Relaxed structures from a DFT study of an O vacancy in a stack of monoclinic HfO2(001) between TaC(001) electrodes

They can include metastable forms and reference structures, such as a clean host or a free molecule. Learned potentials proposed many of the starting structures, and made any amorphous part.

A periodic cell (C65Hf60O119Ta65, net moment 0.9 μB), relaxed in r2SCAN:
309
Lattice="11.465 0 0 0.1213 11.555 0 0.0955 0.932 28.1631" pbc="T T T"
Ta 11.389 0.481 0.027
C 10.906 2.718 0.017
C 3.863 3.561 -0.002
C 1.245 5.375 0
Ta 3.401 5.728 0.043
Ta 5.19 8.574 0.033
Ta 9.793 9.391 0.017
C 9.186 0.067 0.056
Ta 4.272 1.341 0.07
Ta 8.808 2.341 0.084
Ta 1.632 3.154 0.082
Ta 6.109 3.954 0.082
Ta 7.974 6.662 0.053
Ta 0.886 7.587 0.055
C 4.886 10.711 0.083
Ta 7.137 11.217 0.086
Ta 10.534 4.992 0.193
Ta 5.651 6.25 2.133
C 11.381 0.494 2.218
Ta 2.113 0.923 2.192
C 4.325 1.367 2.226
Ta 6.555 1.831 2.185
C 8.749 2.275 2.242
Ta 10.933 2.666 2.246
C 1.688 3.149 2.228
Ta 3.913 3.588 2.235
C 6.101 4.042 2.239
C 10.531 4.949 2.236
C 3.487 5.817 2.21
C 7.896 6.723 2.205
Ta 10.131 7.22 2.237
C 0.869 7.605 2.225
Ta 3.063 8.05 2.218
C 5.291 8.494 2.201
Ta 7.528 8.932 2.158
C 9.712 9.39 2.218
Ta 0.44 9.844 2.225
C 2.662 10.264 2.214
C 7.088 11.155 2.233
Ta 9.318 11.573 2.248
Ta 8.267 4.52 2.26
Ta 1.333 5.385 2.257
Ta 4.867 10.707 2.257
C 2.126 0.933 4.449
Ta 4.337 1.371 4.437
C 6.537 1.826 4.441
Ta 8.737 2.278 4.442
Ta 1.679 3.146 4.441
C 3.904 3.597 4.438
Ta 6.12 4.058 4.432
C 8.328 4.501 4.432
Ta 10.542 4.951 4.442
Ta 3.504 5.831 4.429
C 5.696 6.272 4.427
Ta 7.893 6.729 4.434
C 3.078 8.04 4.42
Ta 5.298 8.486 4.448
C 7.504 8.937 4.444
C 0.461 9.832 4.443
C 4.869 10.711 4.446
Ta 7.078 11.149 4.444
C 9.296 11.612 4.445
Ta 11.405 0.502 4.457
C 10.959 2.716 4.467
C 1.279 5.379 4.454
C 10.12 7.167 4.47
Ta 0.867 7.603 4.477
Ta 9.713 9.375 4.459
Ta 2.658 10.267 4.461
C 8.751 2.282 6.639
Ta 3.878 3.616 6.641
C 6.11 4.05 6.636
Ta 8.338 4.506 6.606
C 7.911 6.717 6.644
Ta 3.101 8.002 6.617
Ta 4.92 10.707 6.633
C 7.096 11.168 6.641
Ta 9.286 11.602 6.643
C 11.394 0.495 6.662
Ta 2.158 0.976 6.71
C 4.333 1.381 6.656
Ta 6.517 1.832 6.7
Ta 10.978 2.709 6.727
C 1.706 3.161 6.675
C 10.541 4.944 6.667
Ta 1.29 5.346 6.664
C 3.492 5.821 6.67
Ta 5.717 6.274 6.715
Ta 10.077 7.172 6.726
C 0.859 7.601 6.675
C 5.3 8.493 6.661
Ta 7.526 8.951 6.743
C 9.711 9.394 6.672
Ta 0.417 9.85 6.657
C 2.669 10.266 6.676
Ta 2.659 10.193 8.745
Ta 11.428 0.482 8.815
Ta 4.327 1.315 8.838
Ta 8.721 2.318 8.798
Ta 6.073 3.998 8.792
C 8.317 4.49 8.795
Ta 10.555 4.947 8.825
Ta 7.897 6.564 8.813
Ta 0.887 7.603 8.816
C 3.077 8.021 8.833
Ta 5.256 8.565 8.809
Ta 9.792 9.495 8.836
Ta 7.109 11.262 8.797
C 6.527 1.853 8.93
Ta 1.763 3.199 8.863
C 3.892 3.601 8.85
C 1.281 5.382 8.939
Ta 3.459 5.854 8.862
C 0.495 9.844 8.94
C 4.873 10.69 8.908
C 9.337 11.648 8.857
C 2.19 0.925 9.021
C 10.945 2.727 8.999
C 5.694 6.245 8.966
C 10.042 7.136 9.022
C 7.546 9.021 8.984
O 8.581 2.448 10.943
O 7.847 6.414 10.923
O 0.273 7.623 10.915
O 0.367 0.709 10.978
O 4.437 1.5 10.961
O 3.729 5.662 11.043
O 5.726 8.394 10.958
O 7.105 11.39 11.039
Hf 6.541 1.909 11.098
O 1.647 3.032 11.11
O 6.096 3.999 11.113
Hf 5.809 6.02 11.123
O 9.689 9.878 11.072
Hf 10.568 2.77 11.154
O 10.418 4.853 11.2
Hf 7.608 9.468 11.162
Hf 9.825 6.802 11.339
O 2.955 8.698 11.28
Hf 2.544 1.095 11.516
Hf 10.931 10.995 12.119
Hf 2.696 4.398 12.219
Hf 1.535 7.931 12.313
Hf 4.508 9.117 12.39
O 8.484 8.189 12.537
O 10.029 1.281 12.621
O 3.54 10.928 12.555
O 1.723 6.019 12.817
O 3.22 2.477 13.148
O 0.749 9.643 13.146
O 5.42 7.207 13.198
O 6.414 9.787 13.313
O 1.398 0.632 13.421
O 11.018 7.259 13.5
O 6.014 1.505 13.573
O 4.185 4.807 13.655
O 1.045 3.867 13.777
O 8.114 5.988 13.876
O 3.221 8.494 13.899
O 10.113 10.747 14.01
Hf 7.321 7.818 14.122
Hf 2.426 10.553 14.322
Hf 4.896 3.033 14.382
Hf 9.461 1.154 14.516
Hf 0.418 5.692 14.488
Hf 1.652 2.217 14.723
Hf 6.223 11.304 14.717
Hf 4.124 6.637 14.807
Hf 10.8 8.977 14.819
Hf 8.422 4.427 14.951
O 4.26 11.062 15.131
O 11.139 1.835 15.219
O 6.49 3.97 15.231
O 8.845 8.573 15.25
O 2.072 6.332 15.32
O 8.101 11.672 15.606
O 10.41 4.733 15.671
O 1.255 9.393 15.738
O 3.53 2.455 15.753
O 5.966 6.989 15.78
O 6.552 9.589 16.049
O 2.032 11.864 16.014
O 8.85 2.538 16.095
O 11.251 7.185 16.133
O 4.286 5.007 16.253
O 5.744 1.03 16.44
O 3.656 7.859 16.535
O 1.273 3.305 16.564
O 10.451 10.084 16.616
O 8.175 5.419 16.73
Hf 10.742 2.896 17.029
Hf 1.677 7.52 17.04
Hf 8.432 9.761 16.972
Hf 3.904 12.111 16.996
Hf 6.128 5.195 17.12
Hf 7.478 1.566 17.376
Hf 5.358 8.507 17.395
Hf 0.745 10.795 17.398
Hf 2.991 3.931 17.462
Hf 9.916 6.229 17.467
O 11.167 1.051 17.751
O 8.924 7.971 17.824
O 4.421 10.327 17.789
O 6.636 3.375 17.873
O 2.124 5.76 17.918
O 3.845 2.197 18.346
O 8.528 11.455 18.283
O 10.807 4.533 18.37
O 6.232 6.819 18.444
O 1.683 9.136 18.389
O 2.436 11.683 18.602
O 9.253 2.468 18.66
O 7.021 9.381 18.663
O 4.726 4.739 18.834
O 11.576 7.089 18.755
O 6.447 1.234 19.191
O 4.265 8.184 19.221
O 1.926 3.608 19.252
O 8.884 5.911 19.347
O 11.227 10.521 19.258
Hf 10.101 0.74 19.588
Hf 3.341 9.999 19.617
Hf 5.61 3.053 19.709
Hf 1.052 5.426 19.696
Hf 7.911 7.709 19.689
Hf 2.362 1.754 19.98
Hf 9.334 4.075 20.041
Hf 7.082 11.005 20.037
Hf 4.788 6.442 20.134
Hf 0.16 8.721 20.117
O 0.352 1.484 20.367
O 9.623 8.512 20.391
O 5.077 10.694 20.426
O 2.801 6.035 20.547
O 7.352 3.66 20.555
O 4.239 2.067 20.929
O 8.956 11.266 20.906
O 11.209 4.366 20.986
O 6.679 6.657 21.088
O 2.072 9.006 21.051
O 2.772 11.472 21.186
O 9.561 2.181 21.25
O 7.33 9.169 21.282
O 0.551 6.815 21.387
O 5.149 4.463 21.541
O 1.989 2.78 21.831
O 4.391 7.589 21.839
O 6.712 12.17 21.876
O 9.013 4.919 21.984
O 11.242 9.707 21.989
Hf 4.692 11.795 22.196
Hf 11.442 2.466 22.254
Hf 2.443 7.17 22.329
Hf 9.19 9.481 22.282
Hf 7.062 4.739 22.393
Hf 8.289 1.419 22.646
Hf 3.645 3.464 22.623
Hf 10.78 5.703 22.721
Hf 1.542 10.519 22.675
O 9.624 7.452 22.791
Hf 6.131 8.145 22.777
O 3.126 5.418 23.148
O 0.576 12.268 23.073
O 5.277 10.078 23.174
O 4.519 1.857 23.51
O 7.233 3.03 23.505
O 9.148 11.277 23.475
O 0.21 4.024 23.565
O 6.928 6.337 23.717
O 2.418 8.825 23.726
O 3.217 11.412 23.697
O 9.928 2.139 23.857
O 7.831 8.992 23.881
O 1.034 6.652 24.055
O 4.96 7.919 24.427
O 2.768 3.325 24.53
O 9.819 5.389 24.616
Hf 8.795 7.118 24.647
O 0.597 10.34 24.601
Hf 4.054 9.768 24.811
Hf 10.7 11.805 24.817
Hf 2.269 5.239 25.039
Hf 3.246 1.454 25.192
Hf 0.688 8.435 25.157
O 10.298 8.175 25.262
Hf 10.63 3.544 25.423
Hf 6.782 2.719 25.913
Hf 5.681 6.686 25.893
Hf 7.624 10.155 25.882
O 7.257 12.168 25.922
O 11.397 1.656 25.976
O 6.206 4.765 25.993
O 3.605 6.349 25.999
O 4.773 2.142 26.113
O 8.769 3.163 26.117
O 0.919 4.365 26.131
O 7.562 7.752 26.105
O 5.589 9.805 26.071
O 9.634 10.636 26.059
O 3.121 11.173 26.086
C 2.226 1.875 27.997
C 6.657 2.738 28.121
C 8.436 5.443 28.146
C 5.743 7.145 28.066
C 10.207 8.093 28.141
C 3.185 8.968 28.072
C 7.607 9.911 28.077
C 0.564 10.766 28.093
Ta 2.731 11.207 28.159

A periodic cell (C65Hf60O119Ta65), relaxed in r2SCAN:
309
Lattice="11.465 0 0 0.1213 11.555 0 0.0955 0.932 28.1631" pbc="T T T"
Ta 11.372 0.487 0.037
C 10.895 2.724 0.026
C 3.851 3.562 0.006
C 1.231 5.377 0.006
Ta 3.39 5.727 0.048
Ta 5.179 8.579 0.036
Ta 9.782 9.392 0.018
C 9.171 0.071 0.066
Ta 4.253 1.35 0.076
Ta 8.797 2.344 0.092
Ta 1.613 3.159 0.091
Ta 6.103 3.955 0.088
Ta 7.958 6.664 0.058
Ta 0.876 7.589 0.063
C 4.873 10.714 0.088
Ta 7.125 11.221 0.092
Ta 10.521 4.992 0.204
Ta 5.639 6.253 2.139
C 11.365 0.498 2.231
Ta 2.094 0.929 2.216
C 4.311 1.372 2.228
Ta 6.547 1.834 2.197
C 1.673 3.153 2.24
Ta 3.897 3.595 2.241
C 6.088 4.045 2.247
C 3.473 5.82 2.217
C 7.881 6.724 2.212
C 0.854 7.606 2.228
Ta 3.054 8.046 2.219
C 5.276 8.496 2.205
Ta 7.508 8.933 2.164
C 9.696 9.392 2.216
Ta 0.429 9.851 2.234
C 2.648 10.267 2.21
C 7.074 11.158 2.24
C 8.735 2.277 2.257
Ta 10.916 2.67 2.254
Ta 8.255 4.522 2.272
C 10.516 4.949 2.25
Ta 1.317 5.384 2.265
Ta 10.111 7.219 2.251
Ta 4.849 10.71 2.261
Ta 9.303 11.578 2.254
C 2.109 0.938 4.449
Ta 4.328 1.376 4.442
C 3.887 3.599 4.449
Ta 6.104 4.06 4.443
C 8.312 4.501 4.45
Ta 3.489 5.832 4.434
C 5.68 6.271 4.434
Ta 7.875 6.729 4.443
C 3.061 8.041 4.422
C 7.487 8.939 4.444
C 0.443 9.833 4.439
C 4.854 10.713 4.447
Ta 11.38 0.514 4.462
C 6.521 1.829 4.451
Ta 8.723 2.28 4.465
C 10.941 2.72 4.496
Ta 1.658 3.16 4.45
Ta 10.523 4.942 4.458
C 1.262 5.379 4.466
C 10.103 7.167 4.471
Ta 0.853 7.596 4.474
Ta 5.282 8.489 4.452
Ta 9.693 9.381 4.463
Ta 2.644 10.26 4.463
Ta 7.064 11.152 4.451
C 9.28 11.616 4.459
Ta 8.315 4.508 6.63
Ta 3.082 7.997 6.619
Ta 0.394 9.839 6.638
Ta 4.905 10.706 6.633
C 7.078 11.172 6.649
C 11.376 0.5 6.693
Ta 2.127 0.99 6.678
C 4.314 1.381 6.661
Ta 6.508 1.837 6.707
C 8.734 2.283 6.668
C 1.683 3.162 6.7
Ta 3.86 3.621 6.658
C 6.091 4.051 6.652
C 10.52 4.95 6.693
Ta 1.276 5.348 6.68
C 3.474 5.82 6.68
Ta 5.69 6.272 6.722
C 7.89 6.718 6.652
Ta 10.062 7.177 6.713
C 0.841 7.6 6.671
C 5.283 8.493 6.662
Ta 7.51 8.954 6.737
C 9.692 9.395 6.664
C 2.651 10.264 6.663
Ta 9.277 11.604 6.666
Ta 10.951 2.721 6.777
Ta 2.641 10.18 8.718
Ta 11.433 0.492 8.85
Ta 4.271 1.294 8.837
Ta 8.726 2.31 8.816
Ta 6.049 3.991 8.811
C 8.297 4.497 8.827
Ta 7.883 6.577 8.822
Ta 0.87 7.607 8.817
C 3.054 8.022 8.841
Ta 5.239 8.566 8.807
Ta 9.765 9.498 8.824
Ta 7.093 11.268 8.805
C 2.164 0.937 8.937
C 6.497 1.85 8.94
Ta 1.712 3.2 8.901
C 3.867 3.599 8.862
Ta 10.536 4.946 8.861
Ta 3.436 5.858 8.881
C 0.471 9.833 8.866
C 4.847 10.694 8.907
C 9.313 11.642 8.907
C 1.26 5.386 8.966
C 5.677 6.244 8.975
C 10.03 7.154 9.001
C 7.517 9.019 8.972
C 10.915 2.72 9.159
O 4.415 1.465 10.948
O 7.826 6.511 10.917
O 0.294 7.698 10.896
O 8.44 2.477 10.991
O 3.72 5.689 11.049
O 5.699 8.404 10.953
O 9.684 9.68 11.023
O 0.876 11.746 10.995
Hf 6.441 1.888 11.139
O 1.701 2.972 11.133
O 6.053 4.006 11.126
Hf 5.797 6.027 11.144
O 7.099 11.386 11.058
O 10.333 5.046 11.234
Hf 7.556 9.454 11.167
O 2.952 8.759 11.282
Hf 10.267 2.998 11.364
Hf 9.808 6.992 11.357
Hf 2.547 1.066 11.625
Hf 10.924 10.902 12.038
Hf 2.69 4.39 12.224
Hf 1.552 7.952 12.317
Hf 4.51 9.116 12.416
O 10.234 1.248 12.485
O 8.441 8.234 12.577
O 3.603 10.935 12.617
O 1.686 6.023 12.771
O 3.254 2.497 13.177
O 5.423 7.218 13.206
O 0.772 9.659 13.172
O 6.401 9.803 13.309
O 1.48 0.654 13.499
O 5.991 1.53 13.538
O 11.011 7.311 13.473
O 4.19 4.832 13.644
O 1.102 3.894 13.796
O 8.107 6.038 13.9
O 3.216 8.479 13.901
O 10.1 10.757 13.932
Hf 7.307 7.854 14.18
Hf 9.513 1.233 14.415
Hf 4.916 3.078 14.402
Hf 2.455 10.564 14.363
Hf 0.407 5.719 14.461
Hf 6.248 11.338 14.703
Hf 1.69 2.246 14.759
Hf 4.128 6.641 14.813
Hf 10.816 9.029 14.809
Hf 8.483 4.416 14.858
O 11.171 1.839 15.211
O 6.543 3.984 15.203
O 4.292 11.06 15.166
O 2.073 6.343 15.301
O 8.874 8.595 15.253
O 8.133 11.729 15.539
O 10.443 4.761 15.682
O 3.564 2.47 15.779
O 5.974 7.007 15.787
O 1.276 9.409 15.755
O 6.586 9.593 16.031
O 8.887 2.556 16.063
O 11.263 7.208 16.115
O 2.069 11.874 16.054
O 4.325 4.995 16.235
O 5.775 1.045 16.428
O 3.668 7.865 16.539
O 1.298 3.307 16.591
O 10.472 10.129 16.593
O 8.209 5.417 16.714
Hf 10.756 2.91 17.017
Hf 1.681 7.529 17.033
Hf 8.463 9.774 16.962
Hf 3.941 12.117 17.012
Hf 6.187 5.198 17.096
Hf 7.522 1.581 17.338
Hf 9.928 6.229 17.441
Hf 5.377 8.513 17.394
Hf 0.767 10.812 17.405
Hf 3.025 3.942 17.471
O 11.196 1.071 17.761
O 8.95 7.989 17.819
O 4.453 10.332 17.802
O 6.657 3.376 17.858
O 2.147 5.767 17.909
O 8.552 11.471 18.258
O 3.873 2.205 18.362
O 10.827 4.543 18.37
O 6.257 6.825 18.436
O 1.702 9.145 18.393
O 9.268 2.481 18.647
O 2.465 11.688 18.62
O 0.137 7.1 18.744
O 7.042 9.393 18.655
O 4.751 4.744 18.827
O 6.469 1.237 19.171
O 4.29 8.188 19.22
O 1.955 3.619 19.263
O 8.901 5.921 19.338
O 11.236 10.528 19.254
Hf 10.119 0.754 19.58
Hf 3.359 10.001 19.621
Hf 5.632 3.049 19.693
Hf 1.067 5.433 19.686
Hf 7.931 7.717 19.678
Hf 2.381 1.762 19.985
Hf 9.352 4.088 20.032
Hf 7.097 11.018 20.022
Hf 4.809 6.442 20.125
Hf 0.177 8.728 20.109
O 0.371 1.486 20.376
O 9.641 8.515 20.392
O 5.096 10.699 20.432
O 7.369 3.667 20.549
O 2.818 6.047 20.541
O 4.26 2.074 20.935
O 8.968 11.275 20.892
O 11.226 4.373 20.986
O 6.696 6.664 21.084
O 2.085 9.011 21.054
O 9.579 2.191 21.246
O 2.79 11.476 21.195
O 7.345 9.175 21.281
O 0.565 6.822 21.384
O 5.163 4.474 21.54
O 2.006 2.784 21.838
O 4.407 7.594 21.836
O 6.727 12.181 21.869
O 9.028 4.934 21.977
O 11.255 9.723 21.983
Hf 4.711 11.799 22.194
Hf 11.459 2.474 22.255
Hf 2.459 7.174 22.323
Hf 9.202 9.49 22.274
Hf 7.076 4.749 22.383
Hf 8.3 1.433 22.636
Hf 3.666 3.47 22.62
Hf 10.793 5.712 22.717
Hf 1.55 10.526 22.674
O 9.643 7.466 22.8
Hf 6.145 8.149 22.771
O 3.133 5.42 23.147
O 0.595 12.28 23.088
O 5.294 10.084 23.18
O 4.539 1.862 23.516
O 7.243 3.041 23.503
O 9.157 11.29 23.466
O 0.22 4.034 23.57
O 6.937 6.344 23.714
O 2.425 8.832 23.725
O 3.234 11.415 23.697
O 9.937 2.149 23.858
O 7.844 9 23.885
O 1.039 6.657 24.055
O 4.965 7.921 24.425
O 2.776 3.325 24.528
O 9.82 5.392 24.616
Hf 8.801 7.126 24.648
O 0.592 10.338 24.599
Hf 4.06 9.771 24.806
Hf 10.702 11.81 24.816
Hf 2.265 5.236 25.034
Hf 3.258 1.455 25.177
Hf 0.693 8.435 25.159
O 10.307 8.166 25.287
Hf 10.626 3.55 25.422
Hf 6.779 2.723 25.913
Hf 5.677 6.689 25.892
Hf 7.618 10.16 25.88
O 7.248 12.171 25.924
O 11.379 1.658 25.991
O 6.198 4.767 25.997
O 3.597 6.349 26
O 4.769 2.148 26.127
O 8.764 3.167 26.125
O 0.922 4.358 26.135
O 7.56 7.75 26.107
O 5.584 9.804 26.078
O 9.627 10.642 26.061
O 3.116 11.181 26.085
C 2.214 1.878 28.016
C 6.646 2.741 28.128
C 5.731 7.145 28.07
C 3.171 8.972 28.074
C 7.597 9.914 28.08
C 0.551 10.769 28.097
C 8.422 5.445 28.158
C 10.194 8.096 28.155
Ta 2.719 11.208 28.157

A periodic cell (C65Hf60O119Ta65), relaxed in r2SCAN:
309
Lattice="11.465 0 0 0.1213 11.555 0 0.0955 0.932 28.1631" pbc="T T T"
Ta 11.373 0.481 0.036
C 10.891 2.72 0.031
C 3.848 3.556 0.009
C 8.323 4.505 0.001
C 1.227 5.372 0.006
Ta 3.391 5.728 0.044
C 10.094 7.155 0
Ta 5.186 8.578 0.036
Ta 9.772 9.392 0.015
C 9.167 0.064 0.069
Ta 4.247 1.336 0.076
Ta 8.796 2.34 0.09
Ta 1.607 3.16 0.088
Ta 6.093 3.943 0.084
Ta 7.951 6.657 0.058
Ta 0.87 7.583 0.069
C 4.869 10.709 0.086
Ta 7.12 11.219 0.092
Ta 10.517 4.986 0.207
Ta 5.632 6.25 2.139
C 11.36 0.489 2.233
Ta 2.089 0.921 2.22
C 4.305 1.364 2.227
Ta 6.541 1.829 2.2
C 1.669 3.144 2.24
Ta 3.888 3.583 2.242
C 6.082 4.038 2.248
C 3.469 5.812 2.215
C 7.876 6.715 2.213
C 0.85 7.599 2.23
Ta 3.051 8.039 2.224
C 5.273 8.489 2.207
Ta 7.506 8.919 2.164
C 9.692 9.384 2.218
Ta 0.422 9.847 2.237
C 2.642 10.259 2.208
C 7.069 11.149 2.239
C 8.731 2.27 2.257
Ta 10.917 2.656 2.258
Ta 8.251 4.518 2.272
C 10.513 4.942 2.252
Ta 1.316 5.375 2.264
Ta 10.103 7.219 2.256
Ta 4.843 10.701 2.261
Ta 9.301 11.567 2.256
Ta 4.321 1.366 4.435
C 6.513 1.817 4.449
C 3.883 3.591 4.448
Ta 6.096 4.053 4.449
C 8.304 4.491 4.449
Ta 3.488 5.827 4.435
C 5.676 6.261 4.433
Ta 7.867 6.715 4.436
C 3.056 8.032 4.425
Ta 5.276 8.476 4.444
C 0.437 9.822 4.443
Ta 7.061 11.143 4.445
Ta 11.371 0.494 4.465
C 2.101 0.928 4.451
Ta 8.714 2.269 4.469
C 10.935 2.711 4.496
Ta 1.651 3.151 4.452
Ta 10.512 4.942 4.46
C 1.256 5.372 4.469
C 10.097 7.158 4.476
Ta 0.848 7.591 4.477
C 7.481 8.929 4.451
Ta 9.687 9.368 4.469
Ta 2.636 10.247 4.471
C 4.848 10.7 4.453
C 9.273 11.606 4.463
Ta 3.813 3.607 6.646
C 6.083 4.031 6.646
Ta 8.348 4.492 6.622
Ta 3.078 7.986 6.623
Ta 0.389 9.831 6.646
Ta 4.899 10.687 6.641
C 11.368 0.488 6.699
Ta 2.123 0.979 6.682
C 4.303 1.365 6.662
Ta 6.501 1.762 6.69
C 8.73 2.268 6.671
C 1.667 3.148 6.7
C 10.519 4.939 6.695
Ta 1.252 5.334 6.686
C 3.465 5.808 6.682
Ta 5.694 6.289 6.724
C 7.884 6.71 6.664
Ta 10.047 7.157 6.724
C 0.833 7.592 6.68
C 5.273 8.49 6.664
C 9.685 9.384 6.675
C 2.643 10.252 6.671
C 7.073 11.145 6.651
Ta 9.265 11.598 6.671
Ta 10.961 2.714 6.772
Ta 7.49 8.962 6.754
Ta 6.051 3.993 8.693
Ta 2.641 10.173 8.726
Ta 4.276 1.315 8.847
Ta 8.7 2.295 8.81
C 8.283 4.478 8.822
Ta 7.859 6.541 8.841
Ta 0.869 7.601 8.828
C 3.046 8.001 8.844
Ta 5.234 8.498 8.825
Ta 9.752 9.483 8.836
Ta 7.071 11.28 8.824
Ta 11.418 0.478 8.86
C 2.165 0.923 8.94
Ta 1.71 3.185 8.912
C 3.87 3.584 8.868
Ta 10.519 4.939 8.871
Ta 3.438 5.833 8.88
C 0.462 9.822 8.87
C 4.842 10.675 8.901
C 9.302 11.636 8.915
C 6.484 1.873 8.961
C 1.254 5.375 8.976
C 5.668 6.217 8.991
C 10.009 7.142 9.008
C 7.503 8.995 8.986
C 10.893 2.71 9.159
O 4.417 1.434 10.94
O 7.807 6.418 10.941
O 0.257 7.734 10.895
O 8.383 2.52 11
O 5.688 8.311 10.97
O 9.648 9.705 11.03
O 0.848 11.757 10.988
O 1.656 2.968 11.113
O 3.746 5.654 11.06
O 7.078 11.384 11.051
O 10.33 5.042 11.235
Hf 5.789 6.022 11.221
Hf 7.538 9.444 11.179
Hf 6.43 1.838 11.255
O 2.947 8.731 11.272
Hf 10.225 3.002 11.384
Hf 9.794 6.982 11.388
Hf 2.531 1.071 11.621
Hf 10.907 10.905 12.043
O 5.872 3.813 12.151
Hf 2.616 4.41 12.221
Hf 1.527 7.968 12.317
Hf 4.494 9.105 12.418
O 10.202 1.247 12.474
O 8.413 8.209 12.551
O 3.586 10.922 12.581
O 1.567 6.026 12.696
O 3.251 2.52 13.107
O 5.425 7.184 13.219
O 0.768 9.678 13.169
O 6.396 9.774 13.298
O 1.503 0.683 13.489
O 6.087 1.393 13.471
O 10.974 7.337 13.465
O 3.953 4.922 13.746
O 1.099 3.91 13.803
O 8.139 6.062 13.914
O 3.209 8.494 13.888
O 10.109 10.774 13.94
Hf 5.101 3.212 13.957
Hf 7.299 7.864 14.207
Hf 9.54 1.246 14.43
Hf 0.384 5.734 14.449
Hf 2.462 10.589 14.357
Hf 6.275 11.314 14.733
Hf 1.781 2.282 14.761
Hf 4.108 6.668 14.847
Hf 10.826 9.045 14.821
Hf 8.463 4.43 14.868
O 4.304 11.068 15.136
O 11.203 1.857 15.201
O 6.5 4.03 15.187
O 8.88 8.627 15.239
O 2.033 6.42 15.265
O 8.177 11.724 15.562
O 3.649 2.532 15.714
O 10.44 4.778 15.683
O 5.991 7.047 15.797
O 1.284 9.443 15.75
O 6.607 9.585 16.023
O 2.085 11.909 16.035
O 8.894 2.572 16.054
O 11.244 7.238 16.113
O 4.308 5.153 16.326
O 5.827 0.956 16.478
O 3.651 7.92 16.549
O 1.322 3.328 16.575
O 10.487 10.14 16.606
O 8.21 5.429 16.711
Hf 3.848 0.622 16.97
Hf 10.783 2.925 16.996
Hf 1.673 7.546 17.033
Hf 8.479 9.794 16.964
Hf 6.181 5.213 17.101
Hf 7.544 1.588 17.347
Hf 3.071 3.943 17.417
Hf 9.93 6.239 17.435
Hf 5.375 8.537 17.394
Hf 0.791 10.841 17.399
O 11.207 1.09 17.756
O 6.659 3.38 17.845
O 8.952 7.999 17.813
O 4.452 10.361 17.789
O 2.133 5.773 17.878
O 8.576 11.479 18.277
O 3.907 2.222 18.352
O 10.839 4.556 18.364
O 6.263 6.845 18.443
O 1.706 9.167 18.393
O 9.285 2.496 18.642
O 2.474 11.72 18.603
O 0.145 7.118 18.74
O 7.051 9.412 18.654
O 4.775 4.753 18.847
O 6.507 1.257 19.192
O 1.978 3.628 19.234
O 4.3 8.211 19.224
O 8.909 5.933 19.336
O 11.253 10.55 19.257
Hf 10.132 0.77 19.576
Hf 3.371 10.03 19.598
Hf 5.648 3.059 19.69
Hf 1.087 5.435 19.659
Hf 7.939 7.729 19.67
Hf 2.397 1.784 19.966
Hf 9.369 4.099 20.024
Hf 7.113 11.029 20.021
Hf 4.822 6.459 20.116
Hf 0.19 8.743 20.099
O 0.387 1.502 20.372
O 9.649 8.534 20.388
O 5.11 10.717 20.425
O 7.385 3.683 20.549
O 2.829 6.064 20.527
O 4.272 2.085 20.933
O 8.98 11.296 20.909
O 11.242 4.383 20.979
O 2.095 9.025 21.05
O 6.708 6.675 21.089
O 9.595 2.206 21.244
O 2.8 11.488 21.185
O 7.356 9.184 21.284
O 0.574 6.832 21.378
O 5.179 4.482 21.555
O 2.019 2.803 21.828
O 4.417 7.599 21.838
O 6.736 12.187 21.879
O 9.044 4.946 21.977
O 11.264 9.733 21.985
Hf 11.477 2.483 22.244
Hf 4.721 11.807 22.183
Hf 2.466 7.184 22.306
Hf 9.213 9.499 22.27
Hf 7.091 4.752 22.381
Hf 8.315 1.434 22.625
Hf 3.679 3.478 22.614
Hf 10.808 5.721 22.703
Hf 1.562 10.533 22.661
O 9.655 7.476 22.801
Hf 6.156 8.15 22.763
O 3.129 5.425 23.14
O 0.611 12.291 23.091
O 5.304 10.087 23.177
O 4.549 1.868 23.515
O 7.258 3.042 23.508
O 9.162 11.295 23.476
O 0.231 4.045 23.568
O 6.945 6.347 23.72
O 2.433 8.838 23.722
O 3.245 11.419 23.69
O 9.952 2.154 23.856
O 7.852 9.006 23.892
O 1.04 6.667 24.052
O 4.971 7.922 24.422
O 2.782 3.327 24.525
O 9.826 5.394 24.618
Hf 8.811 7.128 24.643
O 0.598 10.341 24.596
Hf 4.07 9.773 24.792
Hf 10.711 11.812 24.811
Hf 2.261 5.237 25.022
Hf 3.266 1.457 25.16
Hf 0.7 8.44 25.156
O 10.317 8.166 25.296
Hf 10.626 3.552 25.406
Hf 6.78 2.722 25.9
Hf 5.682 6.686 25.882
Hf 7.621 10.159 25.868
O 7.246 12.166 25.927
O 11.372 1.657 26.002
O 6.194 4.761 25.995
O 3.598 6.342 25.998
O 4.769 2.145 26.129
O 8.764 3.165 26.127
O 0.925 4.349 26.135
O 7.567 7.74 26.109
O 5.586 9.797 26.08
O 9.63 10.643 26.064
O 3.118 11.183 26.082
C 2.209 1.871 28.025
C 6.645 2.735 28.126
C 5.728 7.138 28.066
C 3.167 8.968 28.078
C 7.595 9.909 28.077
C 0.547 10.763 28.099
Ta 2.718 11.191 28.148
